Relaxed structures from a DFT study of N on O's site in amorphous In-Ga-Zn oxide (In:Ga:Zn = 2:1:1)

They can include metastable forms and reference structures, such as a clean host or a free molecule. Learned potentials proposed many of the starting structures, and made any amorphous part.

A periodic cell (Ga18In36NO98Zn18, charge +1), relaxed in r2SCAN:
171
Lattice="13.0015 0 0 0 13.0015 0 0 0 13.0015" pbc="T T T"
O 0.499 0.473 0.031
O 3.205 1.79 0.057
Zn 7.266 2.822 0.138
O 12.038 6.322 0.097
In 2.792 3.752 0.307
O 0.747 4.196 0.383
O 7.878 6.281 0.398
Ga 2.151 12.63 0.4
In 9.533 12.666 0.42
O 11.251 11.436 0.518
O 6.633 0.95 0.554
In 1.064 6.45 0.62
O 9.565 8.774 0.6
Ga 7.806 8.13 0.662
In 3.865 8.552 0.729
O 5.649 3.967 0.796
O 4.387 10.593 0.763
Ga 9.249 5.181 0.942
O 3.096 5.699 1.027
O 5.509 7.342 0.968
Zn 4.765 1.369 1.074
O 1.874 8.335 1.134
O 11.373 3.574 1.381
O 1.11 11.296 1.394
Ga 9.992 2.421 1.517
O 8.463 3.59 1.668
O 12.117 8.683 1.672
O 3.271 0.056 1.83
In 12.488 12.712 1.796
Ga 0.778 9.544 1.907
O 8.892 11.479 2.036
O 10.561 0.739 2.094
In 10.436 9.962 2.083
O 10.015 5.959 2.408
O 7.352 8.796 2.373
O 2.409 3.41 2.498
In 0.182 3.615 2.464
Zn 6.922 0.681 2.586
Zn 7.268 10.666 2.716
In 4.177 11.361 2.678
O 5.493 2.026 2.813
O 0.898 5.839 2.77
O 0.41 1.334 2.869
Zn 2.441 1.49 2.94
In 6.192 4.01 2.851
Ga 2.823 5.239 2.88
Zn 11.322 7.289 2.865
O 4.228 8.935 3.038
In 5.802 7.461 3.073
O 6.064 12.015 3.234
O 4.696 5.574 3.402
O 11.579 11.36 3.384
O 7.359 5.586 3.652
O 10.086 8.676 3.802
O 0.916 9.403 3.756
In 9.707 12.459 3.839
O 8.32 1.087 3.851
Ga 9.178 5.281 3.886
O 9.968 3.679 4.339
O 3.223 11.281 4.487
O 3.275 1.067 4.572
Zn 8.329 9.088 4.609
Zn 5.077 1.64 4.716
O 12.921 3.431 4.684
O 11.802 6.538 4.711
In 3.041 9.246 4.728
Ga 12.794 10.584 4.665
O 8.276 11.069 4.67
O 2.501 5.336 4.778
In 0.845 6.702 4.795
In 12.724 1.125 4.878
Ga 9.343 2.089 5.042
O 6.622 7.976 5.016
O 10.72 0.826 5.138
O 5.906 3.484 5.052
O 0.639 12.164 5.107
Zn 11.464 4.573 5.36
In 4.446 4.924 5.48
Zn 6.764 11.903 5.515
Ga 2.447 12.699 5.452
O 9.324 6.142 5.568
Zn 7.345 6.281 5.591
In 10.628 7.978 5.839
O 5.834 0.44 6.029
O 11.844 9.759 6.03
N 1.861 8.098 6.075
O 1.267 1.423 6.219
In 1.375 3.567 6.3
O 4.24 9.47 6.465
O 8.793 8.767 6.559
O 1.503 9.454 6.58
O 8.652 2.346 6.696
Zn 6.955 3.283 6.665
O 3.472 3.458 6.651
O 0.849 5.607 6.791
In 6.087 8.785 6.894
O 4.702 6.29 7.027
O 7.301 5.202 7.201
O 6.838 10.73 7.227
O 11.213 4.531 7.292
O 2.959 12.467 7.318
In 2.69 6.752 7.508
In 9.321 5.457 7.8
In 8.98 10.372 7.814
In 4.956 0.625 7.865
O 10.689 7.137 7.93
In 12.87 10.237 7.861
In 3.087 10.377 7.937
O 12.667 12.407 8.04
O 9.484 12.329 8.055
In 1.299 0.781 8.226
O 6.396 2.277 8.23
O 0.482 2.857 8.261
In 12.536 6.002 8.338
In 8.295 1.055 8.352
Ga 3.749 3.575 8.45
O 3.434 1.757 8.845
O 2.53 4.959 8.817
In 6.07 5.996 8.831
O 6.178 8.045 8.826
O 10.946 10.091 8.788
In 11.469 3.185 8.955
Ga 11.091 12.66 8.955
O 10.436 1.413 9.117
O 12.916 7.954 9.078
O 6.496 12.78 9.051
O 1.459 10.358 9.249
Ga 6.341 10.949 9.154
O 3 7.71 9.313
O 4.618 10.366 9.318
O 9.566 4.066 9.426
O 5.169 4.221 9.41
Ga 11.101 8.352 9.374
O 7.915 10.024 9.642
O 8.052 6.231 9.719
Zn 1.205 3.681 9.921
Ga 6.38 2.889 10.075
O 12.534 4.771 10.068
Zn 4.69 8.482 10.132
O 1.26 1.254 10.322
Zn 8.054 8.095 10.322
O 7.968 1.737 10.366
In 1.446 8.681 10.573
In 3.121 5.857 10.653
Ga 8.717 4.897 10.824
O 10.074 7.918 10.775
O 11.684 12.594 10.78
In 3.269 1.446 11.014
O 5.331 1.706 11.043
Zn 9.808 1.895 11.037
O 5.074 6.503 10.967
O 2.728 3.771 11.161
O 11.737 2.469 11.296
O 5.937 11.347 11.341
In 6.793 0.25 11.447
Ga 12.811 0.961 11.406
O 7.142 4.07 11.452
O 1.617 6.844 11.612
O 3.544 9.2 11.639
O 12.682 9.317 11.64
Zn 7.744 10.424 11.668
Zn 12.055 11.043 11.789
O 8.551 12.102 11.751
O 3.063 12.344 11.811
Ga 4.248 10.922 11.904
O 7.197 8.675 12.018
O 9.862 4.757 12.247
In 11.962 4.365 12.29
In 11.22 8.089 12.541
In 5.946 5.706 12.693
O 9.299 1.718 12.909

A periodic cell (Ga18In36NO98Zn18, charge +1), relaxed in HSE06:
171
Lattice="13.0015 0 0 0 13.0015 0 0 0 13.0015" pbc="T T T"
O 0.499 0.47 0.025
O 3.228 1.813 0.037
O 12.066 6.332 0.076
Zn 7.25 2.859 0.153
In 2.741 3.741 0.291
O 0.726 4.206 0.379
O 7.863 6.286 0.436
Ga 2.143 12.615 0.396
In 9.554 12.64 0.414
O 6.631 0.99 0.542
O 11.265 11.428 0.514
In 1.076 6.449 0.623
O 9.61 8.743 0.629
Ga 7.854 8.132 0.692
In 3.854 8.58 0.717
O 5.689 4.015 0.827
O 4.338 10.612 0.758
Ga 9.238 5.177 0.948
O 3.083 5.658 1.025
O 5.452 7.347 0.995
Zn 4.762 1.388 1.082
O 1.885 8.326 1.154
O 11.394 3.559 1.378
O 1.098 11.293 1.379
Ga 10.018 2.402 1.477
O 8.505 3.564 1.636
O 12.134 8.683 1.685
O 3.258 0.069 1.816
In 12.488 12.713 1.788
Ga 0.789 9.543 1.91
O 8.924 11.46 2.028
O 10.57 0.726 2.082
In 10.463 9.957 2.091
O 10.021 5.936 2.415
O 7.342 8.797 2.375
O 2.38 3.401 2.483
In 0.178 3.623 2.47
Zn 6.917 0.706 2.583
Zn 7.285 10.68 2.713
In 4.173 11.382 2.669
O 5.488 2.049 2.823
O 0.902 5.839 2.773
O 0.39 1.324 2.871
Zn 2.416 1.482 2.94
In 6.149 4.035 2.881
Ga 2.813 5.223 2.873
Zn 11.314 7.285 2.875
In 5.775 7.501 3.082
O 4.226 8.97 3.052
O 6.057 12.028 3.166
O 4.682 5.601 3.422
O 11.582 11.366 3.378
O 7.368 5.551 3.67
O 8.335 1.082 3.833
O 10.098 8.682 3.803
O 0.933 9.441 3.755
In 9.708 12.461 3.817
Ga 9.182 5.266 3.892
O 9.963 3.674 4.373
O 3.207 11.307 4.463
O 3.237 1.092 4.586
Zn 8.348 9.107 4.638
O 8.254 11.088 4.64
Zn 5.049 1.643 4.722
O 12.921 3.433 4.682
O 11.829 6.55 4.726
In 3.022 9.279 4.718
Ga 12.797 10.602 4.656
O 2.486 5.294 4.766
In 0.866 6.675 4.813
In 12.719 1.127 4.872
Ga 9.346 2.071 5.037
O 6.624 7.981 5.03
O 10.724 0.814 5.12
O 5.872 3.492 5.075
O 0.634 12.175 5.118
Zn 11.465 4.573 5.368
In 4.417 4.922 5.488
Ga 2.44 12.704 5.454
O 9.343 6.148 5.563
Zn 7.366 6.286 5.586
Zn 6.764 11.893 5.55
In 10.656 7.983 5.834
O 5.786 0.413 6.026
O 11.873 9.76 6.021
N 1.897 8.081 6.058
O 1.225 1.436 6.233
In 1.362 3.558 6.307
O 4.227 9.534 6.44
O 8.86 8.792 6.553
O 1.509 9.39 6.598
O 8.623 2.289 6.679
Zn 6.962 3.29 6.671
O 3.444 3.474 6.668
O 0.856 5.596 6.806
In 6.024 8.775 6.885
O 4.696 6.285 7.016
O 7.328 5.211 7.209
O 6.855 10.685 7.219
O 11.214 4.525 7.301
O 2.931 12.475 7.319
In 2.695 6.747 7.511
In 9.337 5.465 7.8
In 12.868 10.242 7.845
In 8.986 10.352 7.849
In 4.96 0.643 7.872
O 10.702 7.124 7.93
In 3.074 10.395 7.927
O 9.477 12.31 8.098
O 12.667 12.401 8.052
In 1.286 0.784 8.224
O 6.402 2.27 8.23
O 0.477 2.857 8.279
In 12.535 5.989 8.334
In 8.289 1.039 8.353
Ga 3.749 3.583 8.459
O 3.445 1.763 8.845
O 2.545 4.972 8.831
In 6.087 5.992 8.831
O 6.137 8.026 8.793
O 10.96 10.061 8.773
In 11.47 3.194 8.967
Ga 11.095 12.673 8.954
O 6.494 12.763 9.01
O 10.442 1.422 9.102
O 12.92 7.915 9.095
Ga 6.335 10.941 9.123
O 1.448 10.329 9.224
O 2.988 7.697 9.312
O 4.617 10.361 9.284
O 9.573 4.085 9.422
O 5.191 4.221 9.387
Ga 11.119 8.334 9.371
O 7.89 10.002 9.646
O 8.048 6.239 9.739
Zn 1.203 3.707 9.914
Ga 6.382 2.879 10.071
O 12.528 4.78 10.064
Zn 4.671 8.482 10.111
O 1.274 1.22 10.313
O 7.967 1.715 10.355
Zn 8.095 8.086 10.379
In 1.436 8.663 10.555
In 3.127 5.861 10.661
Ga 8.712 4.889 10.823
O 10.103 7.933 10.785
O 11.687 12.605 10.777
In 3.27 1.444 11.008
O 5.33 1.684 11.012
Zn 9.82 1.863 11.02
O 5.071 6.484 10.986
O 2.719 3.778 11.155
O 11.757 2.482 11.282
O 5.91 11.374 11.332
Ga 12.822 0.969 11.398
O 7.148 4.054 11.444
In 6.795 0.26 11.466
O 1.652 6.86 11.629
O 3.552 9.213 11.63
O 12.694 9.319 11.634
Zn 7.686 10.43 11.659
Zn 12.074 11.052 11.787
O 8.518 12.094 11.785
O 3.051 12.353 11.808
Ga 4.231 10.935 11.899
O 7.226 8.669 12.059
O 9.862 4.788 12.248
In 11.951 4.373 12.293
In 11.25 8.093 12.541
In 5.934 5.742 12.725
O 9.358 1.669 12.885

A periodic cell (Ga18In36NO98Zn18, net moment 1 μB), relaxed in r2SCAN:
171
Lattice="13.0015 0 0 0 13.0015 0 0 0 13.0015" pbc="T T T"
O 0.489 0.447 0.038
O 3.2 1.702 0.022
O 12.065 6.325 0.095
Zn 7.235 2.836 0.154
In 2.769 3.679 0.198
O 0.737 4.152 0.279
O 7.817 6.283 0.448
Ga 2.163 12.62 0.396
In 9.56 12.652 0.427
O 11.262 11.41 0.531
O 6.624 0.957 0.567
In 1.105 6.402 0.578
Ga 7.8 8.133 0.711
O 9.572 8.733 0.656
O 4.406 10.63 0.745
O 5.656 3.979 0.831
In 3.841 8.616 0.752
O 3.138 5.606 0.944
Ga 9.203 5.185 0.958
O 5.448 7.375 1.032
Zn 4.743 1.346 1.102
O 1.867 8.287 1.164
O 11.361 3.572 1.346
O 1.121 11.264 1.365
Ga 9.989 2.413 1.505
O 8.456 3.576 1.668
O 12.122 8.666 1.701
In 12.507 12.669 1.826
O 3.275 0.005 1.856
Ga 0.783 9.524 1.926
O 8.907 11.471 2.044
O 10.574 0.738 2.093
In 10.454 9.955 2.121
O 2.44 3.286 2.322
In 0.195 3.538 2.369
O 9.994 5.95 2.414
O 7.313 8.805 2.406
Zn 6.922 0.693 2.585
O 0.965 5.657 2.672
Zn 7.288 10.676 2.737
In 4.199 11.308 2.724
O 0.4 1.361 2.811
O 5.487 2.036 2.816
Ga 2.881 5.067 2.794
Zn 2.435 1.438 2.94
In 6.192 4.031 2.88
Zn 11.298 7.284 2.87
In 5.686 7.559 3.136
O 4.166 9.077 3.097
O 6.083 12.028 3.247
O 4.636 5.609 3.434
O 11.577 11.354 3.415
O 7.339 5.604 3.689
O 8.323 1.074 3.843
O 10.056 8.653 3.811
O 0.932 9.505 3.761
In 9.725 12.455 3.85
Ga 9.159 5.308 3.909
O 9.919 3.685 4.35
O 3.236 1.154 4.612
O 12.892 3.435 4.649
Zn 5.063 1.648 4.713
O 2.467 4.759 4.682
In 0.851 6.276 4.699
O 11.815 6.501 4.676
Zn 8.318 9.093 4.652
O 8.282 11.078 4.694
O 3.44 11.37 4.654
In 12.704 1.198 4.833
Ga 12.872 10.645 4.763
In 2.845 9.408 4.877
O 0.685 12.306 4.852
Ga 9.317 2.085 5.042
O 5.92 3.491 5.047
O 10.713 0.845 5.143
O 6.587 8.011 5.053
Zn 11.425 4.518 5.374
N 2.368 7.452 5.405
In 4.398 4.86 5.498
Zn 6.74 11.929 5.482
Ga 2.438 12.742 5.479
O 9.323 6.177 5.575
Zn 7.324 6.305 5.621
In 10.664 7.985 5.828
O 5.871 0.492 6.029
O 11.827 9.771 6.03
O 1.214 1.421 6.241
In 1.461 3.519 6.277
O 1.483 10.196 6.475
O 8.82 8.764 6.574
O 8.635 2.339 6.697
Zn 6.956 3.309 6.673
O 3.564 3.368 6.741
O 0.861 5.563 6.765
O 3.984 9.132 6.752
In 5.972 8.781 6.916
O 4.814 6.234 7.009
O 7.348 5.208 7.227
O 6.749 10.71 7.197
O 11.207 4.524 7.299
In 2.858 6.968 7.4
O 3 12.604 7.357
In 4.941 0.701 7.844
In 9.35 5.484 7.818
In 12.894 10.323 7.843
In 8.961 10.368 7.811
O 10.729 7.142 7.924
In 2.998 10.523 7.98
O 12.637 12.473 8.04
O 9.453 12.325 8.066
In 1.281 0.823 8.252
In 8.27 1.059 8.349
O 6.398 2.319 8.251
O 0.495 2.883 8.284
In 12.591 6.001 8.311
Ga 3.749 3.617 8.528
O 2.552 5.035 8.771
In 6.105 5.997 8.85
O 10.959 10.118 8.782
O 3.44 1.791 8.904
O 6.152 8.051 8.852
In 11.471 3.187 8.963
Ga 11.064 12.663 8.966
O 6.48 12.803 9.018
O 10.416 1.419 9.11
O 12.944 7.951 9.065
Ga 6.307 10.979 9.142
O 2.986 7.725 9.295
O 1.412 10.382 9.344
O 4.571 10.433 9.34
O 9.573 4.083 9.449
Ga 11.138 8.374 9.357
O 5.186 4.253 9.47
O 7.881 10.041 9.63
O 8.066 6.258 9.742
Zn 1.217 3.744 9.898
Ga 6.38 2.897 10.102
O 12.527 4.792 10.062
Zn 4.664 8.515 10.112
O 1.249 1.216 10.341
Zn 8.07 8.118 10.35
O 7.966 1.733 10.372
In 3.137 5.885 10.611
In 1.428 8.685 10.58
Ga 8.699 4.902 10.838
O 10.093 7.967 10.764
O 11.652 12.597 10.798
In 3.28 1.369 10.989
Zn 9.804 1.881 11.032
O 5.071 6.533 11.002
O 5.341 1.708 11.071
O 2.76 3.763 11.084
O 11.724 2.47 11.281
O 5.946 11.364 11.331
Ga 12.799 0.958 11.42
In 6.807 0.262 11.471
O 7.142 4.069 11.476
O 1.625 6.841 11.587
O 3.544 9.195 11.644
O 12.674 9.307 11.666
Zn 7.732 10.432 11.67
Zn 12.066 11.042 11.788
O 8.555 12.1 11.766
O 3.041 12.305 11.788
Ga 4.255 10.917 11.878
O 7.218 8.684 12.054
In 11.93 4.382 12.261
O 9.844 4.817 12.262
In 11.215 8.083 12.556
In 5.866 5.739 12.757
O 9.303 1.699 12.905

A periodic cell (Ga18In36NO98Zn18, net moment 1 μB), relaxed in HSE06:
171
Lattice="13.0015 0 0 0 13.0015 0 0 0 13.0015" pbc="T T T"
O 0.488 0.446 0.031
O 3.212 1.728 0.006
O 12.094 6.335 0.067
Zn 7.21 2.873 0.168
In 2.727 3.677 0.178
O 0.723 4.167 0.274
Ga 2.15 12.613 0.402
In 9.577 12.632 0.405
O 7.79 6.291 0.479
O 11.267 11.399 0.515
O 6.617 0.994 0.565
In 1.117 6.398 0.577
Ga 7.826 8.137 0.725
In 3.82 8.629 0.743
O 9.601 8.7 0.663
O 4.39 10.628 0.791
O 5.684 4.024 0.87
O 3.136 5.573 0.939
Ga 9.177 5.186 0.969
Zn 4.732 1.361 1.11
O 5.392 7.386 1.068
O 1.869 8.278 1.183
O 11.386 3.548 1.33
O 1.104 11.261 1.348
Ga 10.01 2.398 1.456
O 8.491 3.55 1.632
O 12.124 8.672 1.7
O 3.267 0.007 1.85
In 12.496 12.668 1.801
Ga 0.78 9.523 1.921
O 8.923 11.457 2.017
O 10.574 0.725 2.07
In 10.46 9.949 2.107
O 2.418 3.276 2.309
In 0.196 3.528 2.366
O 9.993 5.929 2.418
O 7.293 8.817 2.393
Zn 6.905 0.719 2.592
O 0.979 5.656 2.67
Zn 7.294 10.696 2.725
O 0.385 1.332 2.798
O 5.468 2.055 2.829
Ga 2.882 5.052 2.783
In 4.183 11.32 2.753
Zn 2.412 1.427 2.94
In 6.158 4.048 2.918
Zn 11.283 7.285 2.869
In 5.66 7.603 3.151
O 4.14 9.087 3.157
O 6.067 12.037 3.223
O 4.632 5.629 3.449
O 11.562 11.361 3.389
O 7.368 5.545 3.716
O 8.334 1.081 3.822
O 10.067 8.671 3.806
O 0.932 9.541 3.751
In 9.714 12.465 3.81
Ga 9.189 5.292 3.932
O 9.936 3.682 4.403
O 3.184 1.151 4.627
O 12.891 3.396 4.597
Zn 5.015 1.653 4.722
O 2.472 4.755 4.667
In 0.85 6.229 4.699
O 11.821 6.513 4.661
Zn 8.343 9.117 4.668
Ga 12.829 10.659 4.717
O 8.268 11.099 4.652
O 3.421 11.37 4.668
In 12.694 1.185 4.811
In 2.802 9.417 4.896
O 0.661 12.298 4.879
Ga 9.326 2.07 5.04
O 10.712 0.823 5.117
O 5.88 3.494 5.068
O 6.606 8.015 5.056
Zn 11.477 4.504 5.407
In 4.369 4.855 5.508
N 2.236 7.495 5.511
Zn 6.74 11.946 5.479
Ga 2.415 12.726 5.499
O 9.333 6.196 5.577
Zn 7.34 6.293 5.612
In 10.684 7.979 5.819
O 5.82 0.482 6.027
O 11.871 9.752 6.015
In 1.461 3.477 6.247
O 1.161 1.416 6.255
O 1.533 10.229 6.518
O 8.874 8.798 6.572
O 8.595 2.267 6.677
Zn 6.958 3.305 6.673
O 3.536 3.377 6.749
O 0.693 5.397 6.659
O 4.003 9.112 6.762
In 6.002 8.794 6.909
O 4.841 6.23 6.977
O 7.375 5.203 7.236
O 6.782 10.701 7.175
O 11.16 4.482 7.318
In 3.007 7.136 7.413
O 2.99 12.626 7.377
In 4.934 0.732 7.849
In 9.363 5.477 7.831
In 9.004 10.354 7.848
In 12.911 10.355 7.82
O 10.755 7.116 7.909
In 3.013 10.549 8.001
O 9.456 12.31 8.116
O 12.638 12.476 8.059
In 1.272 0.833 8.262
O 6.393 2.323 8.255
O 0.488 2.86 8.326
In 12.612 5.966 8.276
In 8.259 1.044 8.356
Ga 3.72 3.647 8.533
O 2.536 5.083 8.752
In 6.135 5.988 8.847
O 6.133 8.024 8.819
O 10.998 10.073 8.758
O 3.445 1.817 8.913
In 11.473 3.193 8.981
Ga 11.071 12.69 8.973
O 6.473 12.804 8.977
O 10.414 1.432 9.101
O 12.973 7.881 9.068
Ga 6.324 10.99 9.089
O 3.023 7.747 9.334
Ga 11.182 8.337 9.337
O 1.413 10.348 9.336
O 4.608 10.422 9.299
O 5.184 4.267 9.445
O 9.574 4.083 9.473
O 7.866 10.027 9.62
O 8.072 6.257 9.757
Zn 1.21 3.793 9.888
Ga 6.367 2.893 10.095
O 12.516 4.811 10.051
Zn 4.701 8.531 10.14
O 1.274 1.142 10.347
O 7.954 1.716 10.361
Zn 8.123 8.107 10.389
In 3.15 5.897 10.599
In 1.418 8.665 10.565
Ga 8.691 4.892 10.849
O 10.13 7.975 10.752
O 11.655 12.606 10.797
In 3.282 1.363 10.986
Zn 9.804 1.878 11.008
O 5.072 6.52 11.033
O 5.337 1.694 11.052
O 2.75 3.789 11.07
O 11.749 2.484 11.268
O 5.926 11.402 11.344
Ga 12.809 0.965 11.412
In 6.811 0.28 11.496
O 7.139 4.051 11.466
O 1.679 6.867 11.61
Zn 7.68 10.442 11.647
O 3.584 9.223 11.662
O 12.679 9.301 11.652
Zn 12.082 11.042 11.775
O 8.528 12.096 11.782
O 3.051 12.312 11.815
Ga 4.265 10.939 11.932
O 7.241 8.68 12.071
In 11.917 4.389 12.265
O 9.839 4.852 12.275
In 11.234 8.079 12.544
In 5.835 5.774 12.803
O 9.353 1.657 12.872

A periodic cell (Ga18In36NO98Zn18, charge -1), relaxed in r2SCAN:
171
Lattice="13.0015 0 0 0 13.0015 0 0 0 13.0015" pbc="T T T"
O 0.486 0.409 0.013
In 2.721 3.625 0.13
O 12.07 6.32 0.06
Zn 7.245 2.839 0.182
O 0.719 4.149 0.242
O 7.789 6.27 0.442
Ga 2.178 12.619 0.38
In 9.556 12.645 0.426
In 1.115 6.379 0.547
O 11.25 11.384 0.507
O 6.611 0.966 0.591
O 9.544 8.707 0.633
Ga 7.755 8.122 0.693
In 3.844 8.645 0.766
O 4.417 10.657 0.754
O 5.679 3.952 0.862
O 3.164 5.542 0.866
Ga 9.187 5.193 0.961
O 5.454 7.396 1.021
Zn 4.727 1.362 1.119
O 1.868 8.268 1.145
O 11.383 3.537 1.322
O 1.135 11.238 1.377
Ga 9.996 2.402 1.492
O 8.486 3.569 1.665
O 12.112 8.659 1.679
In 12.504 12.632 1.794
Ga 0.782 9.493 1.922
O 3.272 12.997 1.855
O 8.893 11.452 2.033
O 10.574 0.717 2.078
In 10.427 9.923 2.098
O 2.411 3.221 2.227
In 0.192 3.516 2.374
O 10.018 5.943 2.403
O 7.3 8.804 2.397
Zn 6.868 0.702 2.64
O 0.989 5.658 2.63
Ga 2.875 5.004 2.723
Zn 7.266 10.672 2.736
O 0.398 1.288 2.798
In 4.162 11.297 2.753
Zn 2.417 1.414 2.944
O 5.446 2.041 2.86
In 6.139 4.042 2.936
Zn 11.348 7.262 2.871
In 5.654 7.569 3.14
O 4.148 9.077 3.062
O 6.057 12.01 3.28
O 4.619 5.615 3.351
O 11.56 11.326 3.389
O 7.371 5.568 3.69
O 8.332 1.089 3.815
O 10.06 8.642 3.801
O 0.909 9.417 3.772
In 9.7 12.444 3.835
Ga 9.194 5.28 3.9
O 9.969 3.679 4.362
O 2.425 4.549 4.539
O 3.215 1.07 4.603
O 12.847 3.334 4.579
O 11.926 6.535 4.645
Zn 8.326 9.079 4.643
In 1.012 6.344 4.686
Ga 12.822 10.593 4.711
O 8.264 11.072 4.691
O 3.374 11.264 4.666
In 12.683 1.137 4.811
Zn 4.965 1.779 4.785
In 2.826 9.264 4.911
O 0.653 12.228 4.904
Ga 9.329 2.09 5.033
O 6.607 7.984 5.038
O 10.689 0.806 5.146
O 5.776 3.625 5.083
N 2.779 7.191 5.31
Zn 11.535 4.559 5.374
In 4.219 5.137 5.472
O 9.361 6.176 5.549
Zn 6.7 11.935 5.468
Ga 2.421 12.664 5.481
Zn 7.339 6.256 5.606
In 10.682 7.949 5.808
O 5.833 0.519 6.003
O 11.83 9.745 6.022
O 1.197 1.38 6.216
In 1.468 3.463 6.174
Zn 6.889 3.334 6.637
O 0.703 5.413 6.595
O 8.823 8.743 6.572
O 1.54 10.061 6.558
O 8.568 2.33 6.655
O 3.547 3.489 6.705
O 4.065 9.17 6.803
In 6.053 8.722 6.939
O 4.937 6.325 7.086
O 7.393 5.195 7.234
O 6.756 10.695 7.178
O 11.18 4.48 7.29
In 3.009 7.247 7.368
O 2.99 12.588 7.359
In 4.935 0.719 7.833
In 9.375 5.453 7.824
In 12.912 10.303 7.836
In 8.983 10.36 7.792
O 10.765 7.108 7.9
In 3.017 10.538 8.032
O 9.45 12.321 8.041
O 12.629 12.451 8.021
In 1.265 0.814 8.231
O 6.386 2.339 8.241
In 8.255 1.065 8.326
O 0.479 2.845 8.278
In 12.662 5.969 8.256
Ga 3.702 3.664 8.492
O 2.473 5.064 8.758
O 10.975 10.084 8.76
O 3.422 1.816 8.853
In 11.471 3.173 8.95
In 6.136 5.989 8.87
O 6.225 8.069 8.922
Ga 11.057 12.659 8.941
O 12.973 7.92 9.049
O 6.474 12.807 8.978
O 10.402 1.409 9.087
Ga 6.322 10.985 9.106
O 3.038 7.761 9.328
Ga 11.159 8.334 9.33
O 1.406 10.393 9.38
O 4.592 10.447 9.386
O 9.571 4.046 9.475
O 5.145 4.262 9.464
O 7.904 10.078 9.618
O 8.09 6.24 9.748
Zn 1.206 3.759 9.855
O 12.515 4.793 10.034
Ga 6.353 2.898 10.087
Zn 4.723 8.512 10.174
O 1.252 1.144 10.322
Zn 8.058 8.123 10.317
O 7.95 1.722 10.356
In 3.145 5.876 10.574
In 1.435 8.68 10.584
O 10.09 7.97 10.734
Ga 8.685 4.877 10.847
O 11.638 12.581 10.775
In 3.275 1.342 10.94
O 5.327 1.688 11.04
Zn 9.791 1.882 11.009
O 2.752 3.727 11.034
O 5.073 6.517 11.019
O 11.726 2.451 11.262
Ga 12.796 0.934 11.397
O 5.965 11.388 11.355
In 6.814 0.279 11.498
O 7.122 4.047 11.47
O 1.639 6.832 11.565
O 3.567 9.198 11.665
O 12.665 9.288 11.654
Zn 7.738 10.439 11.652
Zn 12.051 11.022 11.754
O 8.564 12.107 11.758
O 3.036 12.28 11.766
Ga 4.276 10.924 11.878
O 7.206 8.691 12.028
In 11.915 4.372 12.238
O 9.835 4.819 12.268
In 11.196 8.067 12.536
In 5.807 5.716 12.797
O 9.302 1.693 12.889
O 3.201 1.652 12.984
